Relaxed crystal structures

Cd3ZnO4 (Pmn21), relaxed in r2SCAN:
{"group": "Pmn2_1", "cell": {"a": 7.052, "b": 6.117, "c": 5.57}, "sites": [["Cd", "2a", 0, 0.1581, 0], ["Cd", "4b", 0.2477, 0.3307, 0.498], ["Zn", "2a", 0, 0.8292, 0.4963], ["O", "2a", 0, 0.1361, 0.6028], ["O", "2a", 0, 0.8259, 0.1433], ["O", "4b", 0.233, 0.6771, 0.6003]]}
